Relaxed crystal structures

La7Ta8VO8N16 (P1), relaxed in HSE06:
{"group": "P1", "cell": {"a": 8.047, "b": 9.868, "c": 8.133, "alpha": 114.99, "beta": 89.82, "gamma": 113.87}, "sites": [["V", "1a", 0.3344, 0.6366, 0.5562], ["La", "1a", 0.0086, 0.0173, 0.2497], ["La", "1a", 0, 0.0172, 0.7577], ["La", "1a", 0.7622, 0.5075, 0.5013], ["La", "1a", 0.7455, 0.4996, -0.0002], ["La", "1a", 0.5102, 0.0288, 0.761], ["La", "1a", 0.5074, 0.02, 0.2611], ["La", "1a", 0.2497, 0.5031, 0.9858], ["Ta", "1a", 0.3741, 0.2658, 0.1371], ["Ta", "1a", 0.8822, 0.2568, 0.125], ["Ta", "1a", 0.1296, 0.7534, 0.3682], ["Ta", "1a", 0.631, 0.7497, 0.3655], ["Ta", "1a", 0.8778, 0.2534, 0.6177], ["Ta", "1a", 0.3731, 0.2536, 0.6181], ["Ta", "1a", 0.6246, 0.7506, 0.8691], ["Ta", "1a", 0.1286, 0.7525, 0.8669], ["O", "1a", 0.4393, 0.4983, 0.3139], ["O", "1a", 0.0276, 0.4928, 0.2014], ["O", "1a", 0.2116, -0.0095, 0.5412], ["O", "1a", 0.7831, -0.0119, 0.465], ["O", "1a", 0.9613, 0.4904, 0.7876], ["O", "1a", 0.5471, 0.4898, 0.7235], ["O", "1a", 0.7051, -0.0125, 0.0317], ["O", "1a", 0.2861, -0.0078, -0.0339], ["N", "1a", 0.3425, 0.1918, 0.3546], ["N", "1a", 0.8743, 0.2531, 0.3813], ["N", "1a", 0.3902, 0.7787, 0.4209], ["N", "1a", 0.849, 0.6966, 0.3561], ["N", "1a", 0.1126, 0.6895, 0.5977], ["N", "1a", 0.6322, 0.7671, 0.6398], ["N", "1a", 0.1301, 0.2588, 0.6552], ["N", "1a", 0.5998, 0.2, 0.6049], ["N", "1a", 0.8419, 0.1986, 0.8582], ["N", "1a", 0.3964, 0.2838, 0.9057], ["N", "1a", 0.8925, 0.7726, 0.8949], ["N", "1a", 0.3495, 0.6867, 0.8275], ["N", "1a", 0.5885, 0.6947, 0.1051], ["N", "1a", 0.1592, 0.7749, 0.1415], ["N", "1a", 0.6374, 0.2839, 0.16], ["N", "1a", 0.0924, 0.19, 0.0949]]}

La7MnTa8O8N16 (P1), relaxed in HSE06:
{"group": "P1", "cell": {"a": 8.084, "b": 9.884, "c": 8.156, "alpha": 114.82, "beta": 89.91, "gamma": 114.01}, "sites": [["Mn", "1a", 0.3277, 0.6666, 0.5852], ["La", "1a", 0.0145, 0.0214, 0.2512], ["La", "1a", 0.0179, 0.018, 0.7538], ["La", "1a", 0.7526, 0.5081, 0.4988], ["La", "1a", 0.7581, 0.502, 0.0052], ["La", "1a", 0.5287, 0.043, 0.7677], ["La", "1a", 0.5161, 0.0242, 0.2574], ["La", "1a", 0.2546, 0.5039, 0.9914], ["Ta", "1a", 0.378, 0.258, 0.1246], ["Ta", "1a", 0.8896, 0.259, 0.1303], ["Ta", "1a", 0.1213, 0.7492, 0.3657], ["Ta", "1a", 0.6262, 0.7536, 0.3696], ["Ta", "1a", 0.8842, 0.2553, 0.6192], ["Ta", "1a", 0.3786, 0.255, 0.6171], ["Ta", "1a", 0.6315, 0.7534, 0.8746], ["Ta", "1a", 0.1286, 0.7494, 0.8718], ["O", "1a", 0.4676, 0.4943, 0.2019], ["O", "1a", 0.0238, 0.4935, 0.2799], ["O", "1a", 0.2009, -0.0109, 0.4727], ["O", "1a", 0.775, -0.0077, 0.538], ["O", "1a", 0.9362, 0.4906, 0.7311], ["O", "1a", 0.5303, 0.4923, 0.7915], ["O", "1a", 0.6994, -0.0081, -0.0273], ["O", "1a", 0.2765, -0.0127, 0.0293], ["N", "1a", 0.3658, 0.25, 0.3803], ["N", "1a", 0.8521, 0.1996, 0.3568], ["N", "1a", 0.3805, 0.7697, 0.4158], ["N", "1a", 0.8468, 0.7025, 0.362], ["N", "1a", 0.1296, 0.7534, 0.634], ["N", "1a", 0.583, 0.697, 0.6053], ["N", "1a", 0.1263, 0.2628, 0.6626], ["N", "1a", 0.595, 0.2009, 0.5992], ["N", "1a", 0.8675, 0.2715, 0.8953], ["N", "1a", 0.3549, 0.2007, 0.8588], ["N", "1a", 0.8824, 0.7789, 0.8977], ["N", "1a", 0.3376, 0.6885, 0.837], ["N", "1a", 0.6154, 0.7762, 0.1441], ["N", "1a", 0.1057, 0.7017, 0.1074], ["N", "1a", 0.6325, 0.2752, 0.1579], ["N", "1a", 0.0935, 0.1927, 0.091]]}

La7Ta8SbO8N16 (P1), relaxed in HSE06:
{"group": "P1", "cell": {"a": 8.077, "b": 9.837, "c": 8.235, "alpha": 114.67, "beta": 89.94, "gamma": 114.45}, "sites": [["Sb", "1a", 0.2107, 0.4254, 0.4938], ["La", "1a", -0.0088, -0.0204, 0.2394], ["La", "1a", -0.0072, -0.0162, 0.7407], ["La", "1a", 0.7549, 0.4931, 0.4993], ["La", "1a", 0.75, 0.498, 0.0164], ["La", "1a", 0.4843, -0.0341, 0.7423], ["La", "1a", 0.4871, -0.0268, 0.2306], ["La", "1a", 0.2567, 0.4978, 1.002], ["Ta", "1a", 0.3809, 0.2498, 0.1258], ["Ta", "1a", 0.8833, 0.2461, 0.1207], ["Ta", "1a", 0.1298, 0.7462, 0.3792], ["Ta", "1a", 0.6224, 0.7435, 0.3792], ["Ta", "1a", 0.8609, 0.2429, 0.6323], ["Ta", "1a", 0.3813, 0.2446, 0.6298], ["Ta", "1a", 0.6301, 0.7449, 0.8747], ["Ta", "1a", 0.1245, 0.7435, 0.8769], ["O", "1a", 0.4571, 0.5034, 0.2365], ["O", "1a", 0.028, 0.5036, 0.2067], ["O", "1a", 0.1965, 0.0056, 0.5044], ["O", "1a", 0.797, 0.0057, 0.4792], ["O", "1a", 0.94, 0.5033, 0.7639], ["O", "1a", 0.5533, 0.5029, 0.7373], ["O", "1a", 0.7013, 0.0077, 0.0156], ["O", "1a", 0.2933, 0.0068, -0.009], ["N", "1a", 0.3247, 0.2558, 0.3691], ["N", "1a", 0.9211, 0.2838, 0.382], ["N", "1a", 0.3961, 0.8067, 0.4003], ["N", "1a", 0.8471, 0.7098, 0.3461], ["N", "1a", 0.1082, 0.7568, 0.623], ["N", "1a", 0.6451, 0.7847, 0.6378], ["N", "1a", 0.1489, 0.3138, 0.6685], ["N", "1a", 0.5998, 0.2114, 0.5583], ["N", "1a", 0.8289, 0.2329, 0.8572], ["N", "1a", 0.4, 0.2662, 0.874], ["N", "1a", 0.8975, 0.81, 0.905], ["N", "1a", 0.3564, 0.7272, 0.8622], ["N", "1a", 0.6123, 0.7484, 0.1182], ["N", "1a", 0.1314, 0.7777, 0.1338], ["N", "1a", 0.6419, 0.3025, 0.1722], ["N", "1a", 0.0984, 0.2135, 0.0652]]}

La7ScTa8O8N16 (P1), relaxed in HSE06:
{"group": "P1", "cell": {"a": 8.068, "b": 9.828, "c": 8.178, "alpha": 115, "beta": 89.85, "gamma": 114.19}, "sites": [["Sc", "1a", 0.3108, 0.6059, 0.5431], ["La", "1a", 0.006, 0.0131, 0.2472], ["La", "1a", -0.0045, 0.0122, 0.7566], ["La", "1a", 0.7553, 0.5041, 0.4975], ["La", "1a", 0.7436, 0.4998, 0.002], ["La", "1a", 0.5091, 0.0245, 0.7569], ["La", "1a", 0.5021, 0.0149, 0.2614], ["La", "1a", 0.2488, 0.5008, 0.9881], ["Ta", "1a", 0.3735, 0.2588, 0.1298], ["Ta", "1a", 0.8803, 0.2543, 0.1236], ["Ta", "1a", 0.1279, 0.7536, 0.3692], ["Ta", "1a", 0.628, 0.7482, 0.3653], ["Ta", "1a", 0.8783, 0.2549, 0.6177], ["Ta", "1a", 0.3707, 0.2515, 0.6176], ["Ta", "1a", 0.6242, 0.7515, 0.8711], ["Ta", "1a", 0.125, 0.75, 0.8674], ["O", "1a", 0.4454, 0.4955, 0.3128], ["O", "1a", 0.0297, 0.4951, 0.2058], ["O", "1a", 0.2166, -0.0072, 0.551], ["O", "1a", 0.7791, -0.0091, 0.4634], ["O", "1a", 0.9647, 0.4933, 0.7992], ["O", "1a", 0.542, 0.4922, 0.7214], ["O", "1a", 0.7087, -0.0088, 0.0437], ["O", "1a", 0.2865, -0.0057, -0.0337], ["N", "1a", 0.3418, 0.1928, 0.3578], ["N", "1a", 0.8914, 0.2737, 0.3941], ["N", "1a", 0.3856, 0.7737, 0.418], ["N", "1a", 0.8482, 0.6995, 0.3572], ["N", "1a", 0.1025, 0.6919, 0.6038], ["N", "1a", 0.6343, 0.7741, 0.6469], ["N", "1a", 0.131, 0.2603, 0.6585], ["N", "1a", 0.6022, 0.2032, 0.6062], ["N", "1a", 0.8415, 0.1987, 0.8608], ["N", "1a", 0.4014, 0.2895, 0.9094], ["N", "1a", 0.891, 0.7758, 0.9018], ["N", "1a", 0.3479, 0.6899, 0.8365], ["N", "1a", 0.588, 0.6956, 0.1081], ["N", "1a", 0.1583, 0.7863, 0.1515], ["N", "1a", 0.6378, 0.2823, 0.161], ["N", "1a", 0.0935, 0.1913, 0.095]]}

La7BiTa8O8N16 (Fmm2), relaxed in HSE06:
{"group": "Fmm2", "cell": {"a": 11.51, "b": 15.752, "c": 11.618}, "sites": [["La", "4a", 0, 0, 0], ["La", "8b", 0.25, 0.25, 0.2441], ["La", "8c", 0, 0.2495, 0.4844], ["La", "8d", 0.2482, 0, 0.2339], ["Bi", "4a", 0, 0, 0.5168], ["Ta", "8c", 0, 0.1262, 0.2488], ["Ta", "8c", 0, 0.1265, 0.7487], ["Ta", "16e", 0.2493, 0.1229, 0.9946], ["O", "4a", 0, 0, 0.2592], ["O", "4a", 0, 0, 0.7807], ["O", "8b", 0.25, 0.25, 0.0256], ["O", "8c", 0, 0.2486, 0.6929], ["O", "8d", 0.2393, 0, 0.9425], ["N", "16e", 0.1241, 0.0979, 0.6075], ["N", "16e", 0.1251, 0.1477, 0.858], ["N", "16e", 0.1258, 0.1492, 0.3572], ["N", "16e", 0.1267, 0.1064, 0.1082]]}

La7LuTa8O8N16 (Cm), relaxed in HSE06:
{"group": "Cm", "cell": {"a": 11.508, "b": 15.744, "c": 8.092, "beta": 134.65}, "sites": [["La", "2a", 0, 0, 0], ["La", "2a", 0.0167, 0, 0.5226], ["La", "2a", 0.505, 0, 0.0005], ["La", "4b", 0.0076, 0.2507, 0.023], ["La", "4b", 0.496, 0.2512, 0.5038], ["Lu", "2a", 0.5371, 0, 0.55], ["Ta", "4b", 0.2593, 0.3767, 0.5183], ["Ta", "4b", 0.2597, 0.3744, 0.0179], ["Ta", "4b", 0.2621, 0.123, 0.515], ["Ta", "4b", 0.2654, 0.1245, 0.027], ["O", "2a", 0.1899, 0, 0.4226], ["O", "2a", 0.3047, 0, 0.1216], ["O", "2a", 0.6846, 0, 0.422], ["O", "2a", 0.7886, 0, 0.0906], ["O", "4b", 0.1982, 0.2506, 0.9261], ["O", "4b", 0.2937, 0.25, 0.5899], ["N", "4b", 0.2302, 0.3592, 0.242], ["N", "4b", 0.232, 0.1478, 0.2439], ["N", "4b", 0.2449, 0.399, 0.756], ["N", "4b", 0.2536, 0.1058, 0.7665], ["N", "4b", 0.4911, 0.3522, 0.2594], ["N", "4b", 0.4917, 0.0958, 0.7345], ["N", "4b", 0.4921, 0.4005, 0.7474], ["N", "4b", 0.4932, 0.153, 0.2642]]}

La7LuTa8O8N16 (Cm), no spin, relaxed in HSE06:
{"group": "Cm", "cell": {"a": 11.509, "b": 15.744, "c": 8.092, "beta": 134.65}, "sites": [["La", "2a", 0, 0, 0], ["La", "2a", 0.0168, 0, 0.5227], ["La", "2a", 0.5051, 0, 0.0007], ["La", "4b", 0.0076, 0.2507, 0.0229], ["La", "4b", 0.4961, 0.2513, 0.5039], ["Lu", "2a", 0.5369, 0, 0.5499], ["Ta", "4b", 0.2592, 0.3766, 0.5182], ["Ta", "4b", 0.2597, 0.3744, 0.0178], ["Ta", "4b", 0.2621, 0.123, 0.515], ["Ta", "4b", 0.2654, 0.1245, 0.027], ["O", "2a", 0.1899, 0, 0.4226], ["O", "2a", 0.3046, 0, 0.1216], ["O", "2a", 0.6846, 0, 0.422], ["O", "2a", 0.7885, 0, 0.0907], ["O", "4b", 0.1982, 0.2506, 0.9261], ["O", "4b", 0.2936, 0.25, 0.5899], ["N", "4b", 0.2301, 0.3592, 0.242], ["N", "4b", 0.232, 0.1478, 0.244], ["N", "4b", 0.2448, 0.3991, 0.7559], ["N", "4b", 0.2535, 0.1058, 0.7666], ["N", "4b", 0.491, 0.3522, 0.2593], ["N", "4b", 0.4916, 0.0958, 0.7346], ["N", "4b", 0.492, 0.4005, 0.7474], ["N", "4b", 0.4931, 0.153, 0.2642]]}

CaLa7Ta8O8N16 (P1), relaxed in HSE06:
{"group": "P1", "cell": {"a": 8.143, "b": 9.764, "c": 8.158, "alpha": 114.57, "beta": 90.16, "gamma": 114.55}, "sites": [["Ca", "1a", 0.2293, 0.4889, 0.4925], ["La", "1a", 0.0052, 0.0041, 0.2501], ["La", "1a", -0.0052, 0.0031, 0.7538], ["La", "1a", 0.75, 0.4947, 0.4904], ["La", "1a", 0.7391, 0.4965, 0.0034], ["La", "1a", 0.5006, 0.0017, 0.7476], ["La", "1a", 0.4953, 0.0018, 0.2561], ["La", "1a", 0.2438, 0.4904, 0.9895], ["Ta", "1a", 0.3671, 0.251, 0.1263], ["Ta", "1a", 0.8703, 0.25, 0.1239], ["Ta", "1a", 0.1216, 0.7481, 0.3722], ["Ta", "1a", 0.6127, 0.7474, 0.3728], ["Ta", "1a", 0.869, 0.2494, 0.6205], ["Ta", "1a", 0.3695, 0.2524, 0.6229], ["Ta", "1a", 0.6286, 0.7497, 0.8703], ["Ta", "1a", 0.1204, 0.7497, 0.8731], ["O", "1a", 0.462, 0.5006, 0.3035], ["O", "1a", 0.0561, 0.4999, 0.2274], ["O", "1a", 0.2165, 0.0006, 0.5476], ["O", "1a", 0.8038, -0.0012, 0.4761], ["O", "1a", 0.9661, 0.5005, 0.7994], ["O", "1a", 0.5596, 0.5005, 0.728], ["O", "1a", 0.7181, -0.0001, 0.0487], ["O", "1a", 0.3028, 0.0016, -0.0219], ["N", "1a", 0.3686, 0.2092, 0.3641], ["N", "1a", 0.8982, 0.2851, 0.4015], ["N", "1a", 0.41, 0.8031, 0.4112], ["N", "1a", 0.8618, 0.705, 0.3648], ["N", "1a", 0.1242, 0.7157, 0.6199], ["N", "1a", 0.6519, 0.7908, 0.657], ["N", "1a", 0.1556, 0.2935, 0.6548], ["N", "1a", 0.6113, 0.2047, 0.616], ["N", "1a", 0.8704, 0.213, 0.8666], ["N", "1a", 0.4016, 0.2908, 0.9059], ["N", "1a", 0.9066, 0.7976, 0.9099], ["N", "1a", 0.3638, 0.7118, 0.8661], ["N", "1a", 0.6057, 0.7087, 0.1135], ["N", "1a", 0.1566, 0.7867, 0.1537], ["N", "1a", 0.6576, 0.2979, 0.1557], ["N", "1a", 0.1091, 0.2015, 0.1116]]}

La7BiTa8O8N16 (Fmm2), no spin, relaxed in HSE06:
{"group": "Fmm2", "cell": {"a": 11.51, "b": 15.752, "c": 11.618}, "sites": [["La", "4a", 0, 0, 0], ["La", "8b", 0.25, 0.25, 0.2441], ["La", "8c", 0, 0.2495, 0.4844], ["La", "8d", 0.2482, 0, 0.2339], ["Bi", "4a", 0, 0, 0.5168], ["Ta", "8c", 0, 0.1262, 0.2487], ["Ta", "8c", 0, 0.1265, 0.7487], ["Ta", "16e", 0.2493, 0.1229, 0.9946], ["O", "4a", 0, 0, 0.2592], ["O", "4a", 0, 0, 0.7807], ["O", "8b", 0.25, 0.25, 0.0256], ["O", "8c", 0, 0.2486, 0.6929], ["O", "8d", 0.2393, 0, 0.9425], ["N", "16e", 0.1241, 0.0979, 0.6075], ["N", "16e", 0.1251, 0.1477, 0.858], ["N", "16e", 0.1258, 0.1492, 0.3572], ["N", "16e", 0.1267, 0.1064, 0.1082]]}
